Relaxed surfaces of Rh2In3Ga27O48 (P1)

Miller indices refer to the conventional cell with roughly a = 7.5 Å, b = 7.6 Å, c = 17.0 Å, alpha = 72.7°, beta = 74.9°, gamma = 68.8°. A slab's termination, or an adsorbate's site, needn't be the most stable one. Unless it was free, the lattice is the bulk crystal's, which may come from another functional.

A (110) slab (54 Ga, 6 In, 96 O and 4 Rh atoms), relaxed in r2SCAN with the first 65 atoms held:
160
Lattice="8.5873 0 0 0.6032 17.0923 0 0 0 24.6673" pbc="T T F"
Ga 2.344 4.153 10.302
Ga 4.618 6.371 10.335
Ga 2.55 12.803 10.347
Ga 0.131 2.098 10.41
Ga 4.797 14.945 10.355
Ga 7.035 17.032 10.438
Ga 8.956 10.695 10.512
Ga 6.763 8.513 10.595
In 1.482 7.353 10.956
Ga 3.507 9.545 11.02
Ga 3.353 0.942 11.123
Ga 5.608 3.071 11.089
Ga 7.814 5.205 11.087
O 3.741 11.541 11.124
Ga 5.737 11.781 11.091
O 5.299 1.129 11.245
O 3.506 2.982 11.185
O 7.544 3.287 11.157
O 1.177 5.263 11.177
O 3.582 7.623 11.2
O 5.97 13.788 11.245
Ga 8.031 13.799 11.205
O 1.398 13.929 11.249
Rh 1.638 15.97 11.174
O 3.675 16.127 11.182
O 1.262 0.926 11.335
O 5.733 5.156 11.251
O 7.901 7.226 11.321
O 1.569 9.526 11.304
O 8.156 15.839 11.358
O 7.75 11.781 11.476
O 5.826 9.809 11.603
O 3.14 0.997 13.136
O 5.525 3.256 13.076
O 7.675 5.352 13.133
O 3.44 9.59 13.064
O 5.572 12.075 13.077
O 3.798 13.91 13.135
O 7.689 0.856 13.225
O 1.213 2.96 13.185
O 3.655 5.266 13.159
O 5.88 7.239 13.193
O 1.352 7.454 13.181
O 1.474 11.525 13.17
O 7.882 13.979 13.18
O 6.056 15.854 13.246
O 1.506 16.09 13.2
Ga 1.048 1.047 13.33
In 3.319 3.191 13.323
Ga 5.593 5.332 13.256
Ga 7.858 7.361 13.342
O 8.215 9.203 13.269
Ga 5.745 13.966 13.33
Ga 8.004 16.027 13.346
Ga 1.464 9.534 13.37
Rh 6.897 10.633 13.358
In 3.525 11.785 13.389
Ga 4.695 8.462 13.896
Ga 6.57 2.055 14.062
Ga 0.181 4.183 14.079
Ga 2.499 6.344 14.091
Ga 8.974 12.725 14.054
Ga 2.652 14.936 14.096
Ga 4.887 16.99 14.114
O 5.795 9.672 14.734
O 1.166 1.179 7.145
O 7.621 7.456 7.138
O 5.463 0.782 7.189
O 7.915 3.076 7.188
O 1.521 5.079 7.206
O 3.851 7.058 7.249
O 5.7 9.366 7.227
O 1.292 9.98 7.154
O 8.045 11.773 7.221
O 7.882 15.938 7.205
O 3.287 3.275 7.267
O 5.541 5.322 7.306
O 3.5 11.917 7.279
O 1.717 13.716 7.294
O 5.675 13.989 7.289
O 3.937 15.789 7.26
In 7.616 0.957 7.373
Ga 1.295 3.13 7.449
Ga 3.556 5.175 7.517
Ga 5.74 7.306 7.533
In 7.812 9.627 7.452
Ga 1.445 11.827 7.521
Ga 3.708 13.851 7.513
Ga 5.91 15.933 7.501
Rh 2.606 8.544 7.631
Ga 0.294 6.294 7.936
Ga 4.415 2.031 8.108
Ga 6.724 4.165 8.122
Ga 4.647 10.675 8.071
Ga 6.864 12.846 8.138
Ga 2.807 17.026 8.096
Ga 9.094 14.868 8.154
O 1.421 7.506 8.805
O 5.576 3.082 9.118
O 7.808 5.313 9.112
O 3.481 9.611 9.073
O 1.631 15.992 9.089
O 3.29 0.999 9.154
O 5.815 11.664 9.155
O 7.981 13.84 9.243
O 1.257 3.061 9.332
O 3.467 5.287 9.405
O 5.741 7.498 9.429
O 1.401 11.738 9.42
O 3.721 13.824 9.399
O 5.963 15.975 9.389
O 7.615 0.96 9.477
O 7.883 9.548 9.56
O 7.826 11.613 14.903
O 1.374 5.211 15.01
O 3.601 7.466 15.015
O 1.582 13.768 15.003
O 5.386 1.043 15.082
O 7.644 3.139 15.059
O 3.744 15.988 15.099
O 5.621 5.204 15.241
O 1.152 0.996 15.292
O 7.846 7.338 15.304
O 1.533 9.523 15.305
O 5.823 13.86 15.286
O 8.089 15.977 15.286
O 3.403 3.087 15.435
O 3.699 11.639 15.504
Ga 6.71 6.276 16.308
Ga 0.373 8.455 16.286
Ga 6.977 14.892 16.308
Ga 0.627 17.026 16.328
Ga 2.243 2.033 16.406
Ga 4.524 4.207 16.381
Ga 4.801 12.798 16.421
Ga 2.522 10.585 16.458
Ga 7.956 11.677 16.8
Ga 7.695 3.154 16.947
Ga 1.321 5.257 16.907
Ga 3.522 7.378 16.906
In 5.769 9.568 16.859
Ga 1.56 13.81 16.9
Ga 3.765 15.924 16.978
Rh 5.432 0.998 17.059
O 7.925 5.106 17.147
O 1.537 7.21 17.106
O 5.5 7.434 17.138
O 7.886 9.721 17.145
O 1.322 11.85 17.145
O 8.179 13.667 17.055
O 3.362 0.777 17.243
O 7.491 1.188 17.162
O 5.736 3.049 17.227
O 1.082 3.283 17.191
O 3.311 5.418 17.152
O 6.044 11.673 17.248
O 3.55 13.982 17.205
O 1.765 15.779 17.154
O 5.762 16.047 17.161
O 3.649 9.317 17.26
